Relaxed structures: Fm-3m Al(100) on R3m ZrCl2(0001)

6 cells of Al(100) on 5 of ZrCl2(0001), with [01-1] along [10-10]; the film is strained by +4.3% and +0.4% in the plane and −2.3% along its normal. The learned potential PET-MAD placed the film on the substrate, for up to three pairs of terminations. DFT then relaxed up to 6 Å on each side of the interface, with the rest of the substrate held and the rest of the film rigid, and the same atoms of each slab alone.

The interface (Al36Cl40Zr20), relaxed in r2SCAN+rVV10:
96
Lattice="0 5.8697 0 -8.4722 -2.9349 0 0 0 50.4" pbc="T T F"
Cl -6.777 -1.958 7.085
Cl -5.083 0.977 7.085
Cl -1.694 0.977 7.085
Cl -3.389 3.912 7.085
Cl 0 3.912 7.085
Zr -6.778 0 8.802
Zr -3.389 0 8.802
Zr -0.001 0 8.802
Zr -5.084 2.935 8.802
Zr -1.695 2.935 8.802
Cl -6.778 -1.957 10.515
Cl -5.083 0.978 10.515
Cl -1.694 0.978 10.515
Cl -3.389 3.913 10.515
Cl 0 3.913 10.515
Cl -6.778 0 13.539
Cl -3.389 0 13.539
Cl 0 0 13.539
Cl -5.083 2.935 13.539
Cl -1.694 2.935 13.539
Zr -5.083 -0.978 15.253
Zr -6.778 1.957 15.253
Zr -3.389 1.957 15.253
Zr 0 1.957 15.253
Zr -1.694 4.891 15.253
Cl -6.778 0 16.967
Cl -3.389 0 16.967
Cl 0 0 16.967
Cl -5.083 2.935 16.967
Cl -1.694 2.935 16.967
Cl -5.083 -0.978 20.014
Cl -6.778 1.957 20.014
Cl -3.389 1.957 20.014
Cl 0 1.957 20.014
Cl -1.694 4.891 20.014
Zr -6.778 -1.957 21.727
Zr -5.083 0.978 21.727
Zr -1.694 0.978 21.727
Zr -3.389 3.913 21.727
Zr 0 3.913 21.727
Cl -5.083 -0.978 23.442
Cl -6.778 1.957 23.442
Cl -3.389 1.957 23.442
Cl 0 1.957 23.442
Cl -1.694 4.891 23.442
Cl -6.774 -1.95 26.464
Cl -8.469 0.985 26.464
Cl -5.08 0.985 26.464
Cl -1.691 0.984 26.464
Cl -3.385 3.92 26.464
Zr -8.468 -2.929 28.176
Zr -6.774 0.006 28.176
Zr -3.385 0.006 28.176
Zr -5.08 2.941 28.176
Zr -1.691 2.941 28.176
Cl -6.774 -1.951 29.889
Cl -8.47 0.983 29.889
Cl -5.08 0.983 29.888
Cl -1.69 0.983 29.889
Cl -3.386 3.918 29.889
Al -7.852 -0.696 33.431
Al -5.027 -0.7 33.43
Al -2.201 -0.698 33.43
Al -7.849 2.244 33.43
Al -5.026 2.248 33.43
Al -2.203 2.245 33.431
Al -6.44 -2.163 35.42
Al -6.437 0.772 35.415
Al -3.615 0.772 35.415
Al -0.793 0.771 35.417
Al -3.613 3.707 35.42
Al -0.788 3.708 35.418
Al -7.85 -0.698 37.426
Al -5.025 -0.697 37.426
Al -2.202 -0.698 37.427
Al -7.85 2.236 37.427
Al -5.026 2.236 37.427
Al -2.202 2.236 37.426
Al -6.438 -2.165 39.369
Al -6.438 0.77 39.369
Al -3.614 0.77 39.369
Al -0.79 0.77 39.369
Al -3.614 3.705 39.369
Al -0.79 3.705 39.369
Al -7.853 -0.698 41.342
Al -5.029 -0.698 41.342
Al -2.205 -0.698 41.342
Al -7.853 2.237 41.342
Al -5.029 2.237 41.342
Al -2.205 2.237 41.342
Al -6.442 -2.169 43.334
Al -6.442 0.766 43.334
Al -3.618 0.766 43.334
Al -0.794 0.766 43.334
Al -3.618 3.701 43.334
Al -0.794 3.701 43.334

The strained slab of Fm-3m Al(100) alone (Al36), relaxed in r2SCAN+rVV10:
36
Lattice="0 5.8697 0 -8.4722 -2.9349 0 0 0 23.04" pbc="T T F"
Al -7.847 -0.694 6.577
Al -5.023 -0.694 6.577
Al -2.199 -0.694 6.577
Al -7.847 2.24 6.577
Al -5.023 2.241 6.577
Al -2.199 2.24 6.577
Al -6.435 -2.162 8.563
Al -6.435 0.773 8.563
Al -3.611 0.773 8.563
Al -0.786 0.773 8.563
Al -3.611 3.708 8.563
Al -0.786 3.708 8.563
Al -7.846 -0.694 10.571
Al -5.022 -0.694 10.571
Al -2.198 -0.694 10.571
Al -7.846 2.241 10.571
Al -5.022 2.241 10.571
Al -2.198 2.241 10.571
Al -6.434 -2.161 12.511
Al -6.434 0.774 12.511
Al -3.61 0.774 12.511
Al -0.786 0.774 12.511
Al -3.61 3.709 12.511
Al -0.786 3.709 12.511
Al -7.849 -0.695 14.484
Al -5.025 -0.694 14.484
Al -2.201 -0.695 14.484
Al -7.849 2.24 14.484
Al -5.025 2.24 14.484
Al -2.201 2.24 14.484
Al -6.438 -2.165 16.476
Al -6.438 0.769 16.476
Al -3.614 0.77 16.476
Al -0.79 0.769 16.476
Al -3.614 3.704 16.476
Al -0.79 3.704 16.476
